Relaxed surfaces of Tl4Sc2C3Zr2 (P-3m1)

Miller indices refer to the conventional cell with roughly a = 3.4 Å, c = 43.3 Å. A slab's termination, or an adsorbate's site, needn't be the most stable one. Unless it was free, the lattice is the bulk crystal's, which may come from another functional.

A (0001) slab (6 C, 4 Sc, 8 Tl and 4 Zr atoms), relaxed in r2SCAN:
22
Lattice="3.3792 0 0 -1.6896 2.9264 0 0 0 54.6222" pbc="T T F"
Tl 1.69 0.975 7.609
Tl 0 0 10.486
Tl 1.69 0.975 13.157
Sc 0 0 15.709
C 0 1.951 16.818
Zr 1.69 0.975 18.252
C 0 0 19.582
Zr 0 1.951 20.904
C 1.69 0.975 22.348
Sc 0 0 23.443
Tl 0 1.951 26.042
Tl 1.69 0.975 28.581
Sc 0 0 31.179
C 0 1.951 32.275
Zr 1.69 0.975 33.719
C 0 0 35.04
Zr 0 1.951 36.37
C 1.69 0.975 37.804
Sc 0 0 38.913
Tl 0 1.951 41.466
Tl 0 0 44.137
Tl 0 1.951 47.013
